Relaxed structures from a DFT study of the etch step (*Ge)(*GeH)(*Si)SiH + H(g) → (*Ge)(*GeH)SiH2 + *Si• (H• breaking the Si-Si back bond) on Si0.5Ge0.5(100)-(2×1), with one H on each dimer atom

They can include metastable forms, forms that only their symmetry keeps from distorting, and reference structures, such as a clean host or a free molecule. Many lattices were held, and may come from another functional. Learned potentials proposed many of the starting structures, and made any amorphous part.

A slab (28 Ge, 25 H and 28 Si atoms, net moment 1 μB), relaxed in r2SCAN+rVV10 with the first 32 atoms held:
81
Lattice="11.0667 0 0 0 11.0667 0 0 0 25" pbc="T T F"
H 3.598 0.842 6.015
H 9.121 0.841 6.005
H 4.704 1.916 6.021
H 10.257 1.954 6.036
H 0.807 3.582 6.037
H 6.372 3.599 6.016
H 1.93 4.685 6.029
H 7.483 4.721 6.046
H 9.133 6.326 6.044
H 3.584 6.371 6
H 4.724 7.489 6.036
H 10.237 7.505 6.044
H 0.831 9.102 6.049
H 6.342 9.119 6.042
H 1.928 10.234 6.016
H 7.467 10.225 6.018
Ge 2.767 0 6.959
Ge 8.3 0 6.959
Si 0 2.767 6.959
Ge 5.533 2.767 6.959
Ge 2.767 5.533 6.959
Si 8.3 5.533 6.959
Si 0 8.3 6.959
Si 5.533 8.3 6.959
Si 1.383 1.383 8.343
Ge 6.917 1.383 8.343
Si 4.15 4.15 8.343
Ge 9.683 4.15 8.343
Si 1.383 6.917 8.343
Si 6.917 6.917 8.343
Ge 4.15 9.683 8.343
Ge 9.683 9.683 8.343
Si 2.724 2.81 9.683
Si 0.068 5.506 9.714
Ge 5.527 5.535 9.727
Ge 2.75 8.276 9.742
Si 8.259 8.292 9.687
Si 5.541 11.065 9.713
Ge 11.061 0.048 9.764
Ge 8.327 2.743 9.789
Ge 4.117 1.398 11.01
Ge 9.663 6.883 10.994
Si 6.921 4.157 11.066
Si 1.389 9.696 11.056
Ge 6.906 9.679 11.139
Si 9.713 1.405 11.234
Si 1.388 4.128 11.167
Ge 4.156 6.921 11.23
Ge 5.548 2.78 12.411
Si 8.25 5.529 12.37
Ge 11.051 8.311 12.369
Si 2.751 11.052 12.355
Si 0.023 2.772 12.592
Si 5.523 8.345 12.611
Ge 8.344 11.038 12.621
Ge 2.762 5.496 12.676
Si 7.014 6.936 13.749
Si 1.426 1.268 13.811
Si 4.061 9.774 13.834
Ge 6.835 1.382 13.939
Ge 9.597 4.234 13.879
Si 9.778 9.6 13.914
Ge 4.265 4.066 14.036
Ge 1.273 6.979 13.955
Si 4.974 0.434 15.117
Ge 3.219 2.141 15.13
Ge 8.771 7.788 15.127
Ge 2.251 8.878 15.138
Si 0.49 10.59 15.077
Ge 7.87 3.159 15.245
Si 10.494 6.053 15.157
Si 5.899 4.472 15.783
H 6.129 5.846 16.303
H 5.322 0.012 16.505
H 0.143 11.013 16.465
H 2.791 2.47 16.579
H 8.466 2.636 16.575
H 10.827 5.659 16.557
H 8.319 8.175 16.552
H 2.665 8.551 16.591
H 5.33 3.697 16.931

A slab (28 Ge, 25 H and 28 Si atoms, net moment 1 μB), relaxed in r2SCAN+rVV10 with the first 32 atoms held:
81
Lattice="11.0667 0 0 0 11.0667 0 0 0 25" pbc="T T F"
H 3.598 0.842 6.015
H 9.121 0.841 6.005
H 4.704 1.916 6.021
H 10.257 1.954 6.036
H 0.807 3.582 6.037
H 6.372 3.599 6.016
H 1.93 4.685 6.029
H 7.483 4.721 6.046
H 9.133 6.326 6.044
H 3.584 6.371 6
H 4.724 7.489 6.036
H 10.237 7.505 6.044
H 0.831 9.102 6.049
H 6.342 9.119 6.042
H 1.928 10.234 6.016
H 7.467 10.225 6.018
Ge 2.767 0 6.959
Ge 8.3 0 6.959
Si 0 2.767 6.959
Ge 5.533 2.767 6.959
Ge 2.767 5.533 6.959
Si 8.3 5.533 6.959
Si 0 8.3 6.959
Si 5.533 8.3 6.959
Si 1.383 1.383 8.343
Ge 6.917 1.383 8.343
Si 4.15 4.15 8.343
Ge 9.683 4.15 8.343
Si 1.383 6.917 8.343
Si 6.917 6.917 8.343
Ge 4.15 9.683 8.343
Ge 9.683 9.683 8.343
Si 2.726 2.809 9.682
Si 0.068 5.504 9.713
Ge 5.527 5.536 9.727
Ge 2.75 8.277 9.743
Si 8.26 8.293 9.687
Si 5.539 11.064 9.713
Ge 11.062 0.047 9.765
Ge 8.328 2.743 9.789
Ge 4.117 1.397 11.011
Ge 9.666 6.885 10.992
Si 6.921 4.157 11.064
Si 1.391 9.697 11.059
Ge 6.907 9.68 11.142
Si 9.713 1.405 11.234
Si 1.388 4.125 11.166
Ge 4.156 6.922 11.229
Ge 5.549 2.782 12.41
Si 8.255 5.528 12.366
Ge 11.053 8.312 12.371
Si 2.753 11.054 12.359
Si 0.025 2.77 12.593
Si 5.522 8.346 12.613
Ge 8.344 11.041 12.625
Ge 2.761 5.495 12.672
Si 7.027 6.945 13.74
Si 1.43 1.27 13.818
Si 4.064 9.777 13.84
Ge 6.836 1.39 13.942
Ge 9.602 4.237 13.877
Si 9.782 9.604 13.915
Ge 4.265 4.068 14.03
Ge 1.277 6.98 13.957
Si 4.978 0.439 15.122
Ge 3.224 2.147 15.136
Ge 8.779 7.792 15.129
Ge 2.256 8.878 15.144
Si 0.494 10.59 15.084
Ge 7.867 3.175 15.242
Si 10.498 6.054 15.158
Si 5.9 4.502 15.767
H 6.138 5.887 16.248
H 5.327 0.016 16.51
H 0.144 11.012 16.472
H 2.8 2.485 16.584
H 8.453 2.666 16.581
H 10.82 5.657 16.56
H 8.317 8.178 16.551
H 2.672 8.543 16.594
H 5.33 3.76 16.936
